Relaxed structures: amorphous Ti50Zr30Hf20 oxide

A learned potential made each cell by melting and quenching, and DFT then relaxed it at 0 K.

A cell of the glass, with its volume free (Hf7O68Ti17Zr10), relaxed in r2SCAN+rVV10:
102
Lattice="10.6171 0 0 0 10.6171 0 0 0 10.6171" pbc="T T T"
O 2.547 8.376 0.018
O 1.695 0.807 0.201
O 2.948 5.888 0.263
Ti 8.242 0.857 0.354
O 4.97 1.405 0.393
Hf 10.25 3.75 0.506
O 10.017 1.57 0.6
O 8.188 7.512 0.568
Ti 2.873 2.236 0.663
O 0.503 5.518 0.832
Hf 4.173 7.484 0.996
O 9.446 9.805 1.03
O 4.237 3.771 1.198
Hf 7.181 5.887 1.278
O 1.551 3.172 1.429
O 4.543 9.537 1.459
O 7.28 1.647 1.637
Zr 0.452 0.227 1.882
Ti 5.479 2.62 1.85
O 6.739 4.053 1.99
O 9.398 3.541 2.285
Ti 1.599 5.946 2.281
O 5.783 7.11 2.279
O 3.519 1.704 2.421
Hf 9.229 8.16 2.361
O 2.918 7.187 2.608
O 2.116 9.924 2.576
O 0.378 7.245 2.866
O 8.104 6.482 2.982
Ti 7.983 2.91 3.125
Ti 3.909 10.5 3.068
O 0.552 1.585 3.333
O 5.727 0.018 3.455
O 10.349 9.638 3.454
O 1.575 4.766 3.587
O 7.848 8.888 3.644
O 5.85 2.565 3.701
Zr 2.197 2.866 3.752
O 8.476 1.14 3.916
Ti 6.638 7.362 4.014
Zr 1.513 8.546 4.145
O 3.571 9.221 4.344
Ti 7.09 10.59 4.582
O 8.116 3.789 4.662
O 3.604 1.224 4.757
O 5.08 6.682 4.828
O 3.689 3.791 4.856
Zr 10.255 0.876 5.062
Ti 5.142 2.584 5.4
O 10.5 7.76 5.47
O 6.342 8.947 5.493
O 1.2 10.222 5.511
O 1.293 2.339 5.572
O 7.695 6.713 5.552
O 2.579 7.182 5.688
O 6.573 1.232 5.933
Zr 4.438 8.409 5.959
O 5.713 4.209 6.141
O 8.671 10.283 6.132
Hf 3.906 5.351 6.16
Zr 7.848 4.814 6.282
Zr 8.7 8.267 6.381
Hf 2.591 0.784 6.465
O 1.939 4.827 6.57
O 9.712 1.942 6.723
O 9.868 4.98 6.654
Zr 0.85 6.597 6.914
O 4.179 2.033 7.132
O 3.414 9.663 7.154
Zr 0.539 3.503 7.336
O 5.015 7.059 7.368
Hf 7.962 1.184 7.615
O 7.723 3.2 7.563
O 9.852 7.767 7.936
O 1.541 1.65 7.984
O 3.938 5.072 8.232
O 7.183 5.575 8.296
O 2.061 7.509 8.318
O 7.435 8.304 8.279
O 6.145 0.706 8.549
Ti 6.13 7.096 8.744
O 0.718 5.415 8.774
O 1.046 9.937 8.8
Ti 4.715 1.748 8.866
O 9.254 0.112 9.015
Ti 2.647 9.198 9.017
O 10.545 2.935 9.244
Ti 7.377 3.895 9.245
O 3.794 0.136 9.371
Ti 0.44 1.007 9.363
O 5.645 3.43 9.485
O 3.165 2.978 9.626
O 7.944 2.12 9.677
Zr 9.075 8.674 9.684
O 5.043 8.404 9.8
Ti 4.106 4.636 9.903
Ti 1.339 6.663 9.944
O 5.59 6.034 10.475
O 0.052 7.806 10.472
Ti 5.343 10.154 10.485
O 8.435 4.688 10.586
O 7.158 9.985 10.601

A cell of the glass, with its volume free (Hf7O68Ti17Zr10), relaxed in r2SCAN+rVV10:
102
Lattice="10.7201 0 0 0 10.7201 0 0 0 10.7201" pbc="T T T"
O 3.034 10.23 0.02
O 10.115 10.351 0.044
O 8.493 7.871 0.252
O 4.954 4.699 0.549
O 5.43 1.494 0.668
O 9.918 2.206 0.744
O 0.116 6.999 0.748
O 9.195 4.84 0.851
O 2.228 1.612 1.033
O 2.182 4.74 1.079
O 5.756 8.526 1.072
Ti 5.308 6.687 1.42
Zr 10.059 8.9 1.448
Ti 5.701 3.115 1.507
Zr 6.232 10.435 1.578
O 1.588 8.723 1.735
Ti 9.365 3.426 1.939
Zr 1.945 6.723 1.873
Hf 2.382 10.537 2.089
O 6.661 5.876 2.258
O 8.108 9.915 2.329
Zr 2.236 3.195 2.445
O 7.37 3.267 2.454
O 3.887 6.554 2.54
O 4.307 10.254 2.492
O 4.284 3.259 2.586
O 0.206 3.731 2.842
O 0.302 10.488 2.783
O 9.368 7.863 3.14
O 6.192 1.035 3.243
O 2.185 1.388 3.685
O 9.205 1.762 3.66
Ti 7.236 4.783 3.666
O 1.365 6.385 3.748
O 8.961 4.992 3.828
O 6.194 8.506 3.88
Ti 8.172 8.875 3.906
Ti 10.483 0.518 4.316
O 2.16 4.05 4.262
Zr 5.122 10.283 4.407
Ti 7.536 1.679 4.463
Zr 0.12 5.053 4.714
O 3.048 9.882 4.727
O 6.227 5.785 4.837
O 6.793 3.275 4.995
Ti 3.106 5.439 4.988
O 9.469 9.907 4.966
O 7.092 10.602 5.105
O 3.939 7.182 5.205
Ti 2.628 1.055 5.486
Ti 5.924 7.465 5.556
O 4.227 4.404 5.834
O 7.823 8.098 5.782
O 0.874 0.505 5.88
O 4.575 0.92 5.886
Ti 3.077 8.571 6.136
O 8.573 1.473 6.205
O 10.604 3.603 6.197
O 10.178 6.51 6.201
O 1.766 5.465 6.28
O 1.219 8.604 6.343
O 5.088 9.11 6.274
O 2.559 2.369 6.689
Zr 6.015 4.498 6.682
O 8.168 4.768 6.69
Hf 8.194 10.079 6.798
O 6.275 6.55 7.172
Hf 8.471 6.662 7.342
Zr 8.892 2.984 7.44
O 2.952 10.19 7.431
Zr 1.4 3.625 7.648
Hf 0.98 6.948 7.608
Ti 4.844 10.645 7.552
O 3.092 7.487 7.73
Ti 0.931 10.101 7.664
O 6.635 0.278 7.773
O 9.917 10.359 7.788
O 6.768 3.1 8.013
O 7.93 8.548 8.222
O 4.85 4.748 8.636
O 10.538 2.951 8.691
O 10.045 6.717 8.749
O 1.702 5.372 8.781
O 4.493 1.167 8.938
O 1.179 8.7 8.913
O 5.02 9.151 8.933
O 1.258 0.792 9.065
O 8.539 1.557 9.111
O 7.944 5.637 9.213
Hf 6.525 1.576 9.503
O 2.658 3.072 9.489
Zr 3.169 8.551 9.513
Ti 6.322 4.891 9.74
Hf 6.775 8.492 9.846
Ti 10.137 1.231 9.941
Ti 2.806 1.254 9.947
Hf 3.235 4.937 10.022
O 5.909 6.683 10.251
O 7.003 10.459 10.421
Ti 9.389 6.337 10.504
O 6.87 3.318 10.577
O 3.206 6.946 10.701

A cell of the glass, with its volume free (Hf6O66Ti17Zr10), relaxed in r2SCAN+rVV10:
99
Lattice="10.4786 0 0 0 10.4786 0 0 0 10.4786" pbc="T T T"
O 5.748 2.818 0.011
O 3.384 8.353 0.155
O 7.413 5.912 0.375
O 7.197 0.765 0.533
Ti 8.285 9.606 0.451
O 1.301 10.362 0.763
O 9.864 4.623 0.909
O 9.459 8.142 1.02
O 1.249 2.962 1.074
Ti 0.899 8.51 1.246
Ti 4.804 1.516 1.258
Ti 1.252 4.806 1.356
Ti 8.985 6.337 1.356
O 9.648 1.673 1.472
Zr 5.941 4.836 1.539
O 4.674 6.63 1.462
O 3.036 1.399 1.632
O 4.793 9.985 1.886
O 0.457 6.535 1.959
Ti 4.031 8.244 2.03
O 4.445 3.489 2.184
O 7.431 3.693 2.296
Zr 0.914 1.06 2.45
O 2.311 8.023 2.504
O 8.215 10.003 2.488
Zr 7.893 1.614 2.654
O 0.297 9.514 2.744
O 5.904 1.511 2.807
O 2.162 4.894 2.98
O 8.394 6.287 2.962
O 6.092 5.553 3.541
Ti 3.304 3.482 3.614
O 1.807 2.368 3.817
O 4.774 8.305 3.84
Zr 4.991 0.093 3.94
Zr 0.824 6.356 4.011
O 8.877 2.744 4.06
Hf 8.073 4.592 4.244
Hf 9.259 9.524 4.189
O 2.995 10.229 4.263
O 10.475 0.736 4.481
O 10.119 4.97 4.473
O 4.194 1.955 4.749
O 7.8 0.571 4.813
Zr 6.175 7.028 4.836
O 10.016 7.729 4.785
O 7.579 8.51 5.045
O 3.734 4.422 5.137
O 6.438 3.535 5.35
O 2.269 6.852 5.396
Zr 1.991 1.131 5.533
Zr 3.271 8.627 5.629
O 7.869 6.096 5.7
O 5.379 9.913 5.759
Hf 9.101 1.873 5.858
Ti 4.946 3.125 6.12
O 4.685 6.9 6.14
O 1.629 9.803 6.382
Ti 9 7.466 6.471
O 8.789 3.749 6.593
Ti 3.304 5.695 6.637
O 9.302 9.526 6.557
Hf 7.175 9.891 6.703
O 0.427 1.926 6.773
O 2.856 2.346 6.901
O 1.594 4.79 7.156
O 0.299 7.592 7.279
O 7.924 1.213 7.38
O 3.782 8.954 7.441
O 4.433 4.502 7.504
O 7.453 7.985 7.567
O 5.518 2.372 7.87
Ti 1.444 3.048 7.899
Ti 8.547 4.434 8.226
Zr 0.429 9.45 8.224
O 2.876 6.585 8.295
O 6.885 5.131 8.421
O 9.145 6.231 8.381
O 6.186 10.187 8.491
Hf 0.831 6.169 8.669
O 2.275 10.326 8.933
O 0.071 4.194 8.975
Ti 4.556 3.478 9.088
Ti 7.015 6.901 9.095
O 5.229 7.366 9.115
Zr 4.368 9.444 9.138
Hf 6.9 1.514 9.157
O 0.634 1.79 9.347
O 2.824 2.98 9.361
O 9.312 10.002 9.439
O 8.405 2.935 9.489
O 0.822 8.019 9.731
O 4.284 0.866 10.008
Ti 3.781 6.561 10.03
Ti 2.302 1.157 10.179
O 4.701 4.978 10.186
O 7.16 8.411 10.347
O 2.021 5.663 10.439
Ti 10.041 2.878 10.461

A cell of the glass, with its volume free (Hf7O66Ti16Zr10), relaxed in r2SCAN+rVV10:
99
Lattice="10.5645 0 0 0 10.5645 0 0 0 10.5645" pbc="T T T"
O 1.148 1.421 0.239
Ti 0.866 5.869 0.16
Ti 10.423 2.871 0.307
O 10.012 7.394 0.35
O 4.657 8.527 0.441
Zr 4.636 0.687 0.472
O 6.626 6.841 0.562
O 2.256 7.222 0.583
O 8.812 2.192 0.666
O 2.114 4.624 0.791
Zr 3.951 3.694 1.052
O 2.78 10.196 1.097
Ti 8.871 0.157 1.244
O 5.855 2.694 1.225
Ti 6.252 8.882 1.412
O 8.059 9.131 1.532
O 7.937 4.873 1.644
O 10.465 10.19 2.048
O 0.453 2.927 2.065
Ti 7.436 2.981 2.109
O 4.469 5.365 2.114
O 0.469 6.063 2.161
Ti 10.48 7.961 2.189
O 5.374 10.373 2.218
Zr 1.512 1.048 2.285
O 3.48 1.873 2.27
Zr 2.56 6.237 2.448
Hf 6.362 5.853 2.506
O 7.834 1.155 2.612
O 6.005 7.883 2.887
O 1.669 8.079 2.938
O 6.528 3.982 3.459
O 9.393 7.769 3.495
O 2.153 4.552 3.562
Zr 4.377 0.444 3.889
O 8.818 3.114 3.89
Zr 0.221 3.822 3.983
O 2.366 10.502 4.028
O 0.89 1.898 4.212
O 3.57 6.683 4.22
O 6.95 6.251 4.364
O 5.796 1.607 4.635
O 4.533 9.163 4.576
O 7.229 9.839 4.58
Zr 7.926 1.252 4.693
Hf 2.575 8.452 4.725
O 9.573 5.377 4.835
Ti 6.527 8.258 4.778
Ti 7.774 4.651 4.991
O 0.538 9.091 5.138
Zr 2.967 5.061 5.395
Hf 10.019 7.364 5.438
Hf 0.798 0.438 5.619
O 1.5 6.78 5.677
O 9.46 0.758 5.756
O 1.226 4.037 5.923
O 7.365 2.822 5.998
O 4.424 3.781 6.011
O 8.115 7.719 5.982
O 3.977 0.843 6.243
Ti 5.314 2.079 6.409
O 5.698 8.115 6.454
O 7.417 5.251 6.675
O 2.761 8.853 6.732
O 3.165 5.892 7.255
O 1.366 0.735 7.448
O 0.031 7.727 7.402
O 6.099 0.412 7.479
O 9.669 4.305 7.511
Zr 4.583 9.554 7.545
Ti 7.147 7.381 7.561
Ti 1.941 7.397 7.659
Ti 0.832 4.26 7.792
Hf 7.841 3.534 7.889
O 8.27 9.234 7.934
O 5.755 3.022 8.049
O 2.687 3.391 8.107
Hf 4.414 4.493 8.194
O 5.734 6.155 8.222
O 8.279 1.679 8.451
Ti 7.501 0.131 8.784
O 1.156 5.871 8.848
O 6.065 8.502 8.847
O 3.575 7.822 8.851
Hf 2.138 1.642 8.979
O 0.482 2.894 9.042
O 8.401 6.884 8.956
Zr 9.773 8.513 9.124
O 3.645 10.485 9.235
O 1.286 8.817 9.256
O 7.428 4.46 9.64
Ti 5.153 7.056 9.743
O 9.202 10.287 10.036
O 3.806 2.334 10.133
O 4.427 5.159 10.089
O 6.48 0.104 10.429
Ti 2.759 8.862 10.363
Ti 8.249 5.71 10.475
O 9.952 4.728 10.558

A cell of the glass, with its volume free (Hf7O68Ti17Zr10), relaxed in r2SCAN+rVV10:
102
Lattice="10.6213 0 0 0 10.6213 0 0 0 10.6213" pbc="T T T"
O 3.374 1.117 0.043
O 10.262 5.677 0.059
Zr 3.02 9.706 0.057
Ti 2.737 2.769 0.348
O 4.286 6.725 0.271
Ti 0.16 7.399 0.402
O 7.227 5.892 0.614
O 1.977 8.011 0.559
O 0.896 2.605 0.85
O 2.427 5.004 0.848
O 8.967 1.798 0.995
Hf 6.069 7.403 1.196
Zr 0.035 0.665 1.331
O 9.51 8.244 1.305
O 5.746 2.156 1.433
O 4.355 9.095 1.501
O 9.074 4.249 1.616
O 7.024 9.239 1.821
Zr 0.471 4.456 1.885
Hf 2.969 6.778 1.902
Zr 5.695 0.179 2.074
Zr 7.572 2.867 2.139
O 0.814 6.535 2.09
O 3.311 2.909 2.229
O 1.827 0.431 2.298
O 4.916 6.265 2.668
O 9.649 10.435 2.845
Ti 8.497 8.644 2.86
O 7.329 7.161 3.087
O 7.21 1.071 3.164
O 4.165 0.587 3.417
Ti 2.5 1.684 3.416
O 0.848 2.791 3.401
Zr 4.345 4.299 3.386
O 2.272 8.104 3.456
O 6.41 3.951 3.645
O 2.565 5.364 3.565
O 10.498 5.149 3.873
O 8.782 2.799 3.994
Ti 0.711 6.907 3.967
O 9.841 7.86 4.149
O 5.14 8.626 4.303
Zr 3.388 9.505 4.395
Hf 8.866 0.723 4.502
O 7.827 9.501 4.549
Hf 6.027 6.955 4.677
Ti 10.487 3.562 4.847
O 2.073 0.491 4.937
O 3.362 3.144 4.896
O 4.653 5.52 5.116
Zr 7.235 3.339 5.46
O 1.52 6.693 5.638
O 10.124 10.074 5.595
O 10.36 1.844 5.759
O 5.514 2.349 5.946
Hf 2.828 5.172 5.914
O 7.69 6.933 6.013
O 7.702 1.337 6.108
O 1.161 3.97 6.106
Hf 8.792 8.649 6.124
O 9.116 4.198 6.169
O 4.559 0.023 6.301
Ti 0.912 0.54 6.322
O 2.924 8.693 6.262
O 6.616 4.699 6.745
Ti 3.771 2.389 6.769
O 10.146 7.377 6.816
O 5.375 7.463 6.824
Ti 6.128 0.93 7.107
Ti 9.376 5.721 7.241
O 2.037 1.756 7.295
Ti 4.489 9.033 7.317
O 3.681 4.021 7.406
Hf 1.446 7.737 7.458
O 0.981 9.79 7.631
Ti 6.495 6.169 7.745
O 2.775 6.305 7.903
O 6.201 9.8 7.866
O 0.243 5.296 8.028
O 8.7 9.387 8.026
Zr 0.607 3.217 8.095
O 4.868 1.784 8.296
O 10.253 1.289 8.582
O 8.204 5.934 8.667
O 7.253 1.396 8.752
O 3.52 9.05 8.866
O 5.451 5.566 8.963
Ti 10.3 9.912 9.011
O 0.235 8.053 9.241
O 9.485 3.53 9.269
O 2.028 3.617 9.371
Zr 3.58 5.279 9.542
Ti 7.239 9.783 9.472
Ti 8.76 1.897 9.709
O 6.697 8.21 9.987
Ti 5.722 2.135 10.067
O 8.93 10.456 10.247
O 4.424 3.514 10.299
O 7.287 3.259 10.448
O 5.958 0.228 10.532
Ti 8.495 4.934 10.467
O 0.948 10.29 10.459

A cell of the glass, with its volume free (Hf6O66Ti17Zr10), relaxed in r2SCAN+rVV10:
99
Lattice="10.4744 0 0 0 10.4744 0 0 0 10.4744" pbc="T T T"
O 4.374 9.605 0.032
O 6.654 3.508 0.231
O 3.115 3.274 0.444
O 6.981 5.925 0.416
O 1.798 0.902 0.528
Hf 0.463 4.992 0.54
O 7.941 8.424 0.458
Ti 6.224 7.554 0.569
Ti 5.866 1.854 0.811
O 6.528 0.223 1.128
O 9.876 6.667 1.085
O 9.071 1.518 1.223
Hf 3.613 5.122 1.236
O 10.259 9.741 1.294
O 0.761 3.091 1.386
O 4.577 6.978 1.456
O 4.308 1.428 1.602
O 2.523 9.008 1.723
Ti 7.118 4.29 1.806
Zr 8.298 9.915 1.837
O 9.103 4.372 1.858
Ti 2.486 2.141 1.989
O 1.778 5.538 2.173
Zr 4.558 9.835 2.195
O 5.38 4.858 2.329
O 6.223 8.424 2.38
O 6.767 2.57 2.463
Ti 9.791 2.555 2.535
Ti 9.068 6.571 2.748
O 3.068 3.596 2.9
Zr 1.063 9.854 2.861
O 0.608 1.373 3.077
O 7.369 5.964 3.054
O 2.846 0.546 3.247
Ti 5.584 6.604 3.212
O 8.879 8.34 3.172
O 8.36 0.298 3.734
O 5.427 0.559 3.92
Ti 2.168 5.025 3.973
O 4.113 8.834 4.014
O 8.733 2.959 4.128
O 4.015 5.909 4.134
O 10.027 5.909 4.112
Zr 6.906 1.786 4.484
O 0.836 3.801 4.469
O 0.448 9.079 4.641
O 1.909 6.797 4.765
O 6.01 3.469 5.006
Ti 8.892 9.376 4.975
Zr 3.709 0.228 5.093
Ti 9.496 4.267 5.152
O 5.889 6.783 5.158
O 3.082 4.013 5.51
Hf 3.803 7.583 5.589
Ti 0.31 7.085 5.678
O 8.958 7.593 5.735
O 1.86 1.078 5.882
Zr 4.965 4.79 5.945
O 7.379 9.436 5.952
O 8.334 5.118 6.179
O 2.782 9.27 6.193
Zr 1.597 2.993 6.36
O 9.722 10.386 6.448
O 4.604 1.155 6.62
O 7.343 1.545 6.598
O 10.04 3.181 6.661
O 0.484 5.577 6.731
Zr 7.194 7.376 6.876
O 5.198 8.464 6.93
Ti 1.082 10.01 6.851
O 3.316 6.243 7.054
O 0.775 8.104 7.196
O 5.982 5.791 7.471
O 4.969 3.535 7.632
Ti 8.139 0.002 7.654
Ti 5.838 1.824 7.689
Hf 9.329 4.589 8.023
O 2.257 3.214 8.226
O 8.382 8.697 8.196
O 6.308 0.043 8.424
O 7.555 3.712 8.446
Hf 1.913 6.75 8.425
O 1.232 0.158 8.557
O 8.121 6.245 8.592
O 3.161 8.395 8.722
Ti 4.978 9.107 8.651
O 9.031 0.772 9.016
Ti 6.512 5.028 9.107
Ti 3.803 3.401 9.187
O 10.471 5.919 9.168
O 5.957 7.742 9.248
O 4.965 1.932 9.501
O 10.205 3.486 9.591
Zr 9.385 7.668 9.682
O 4.672 4.959 9.819
O 0.866 8.168 9.779
Zr 0.016 1.573 10.12
O 2.245 5.686 10.158
Hf 2.272 9.516 10.232
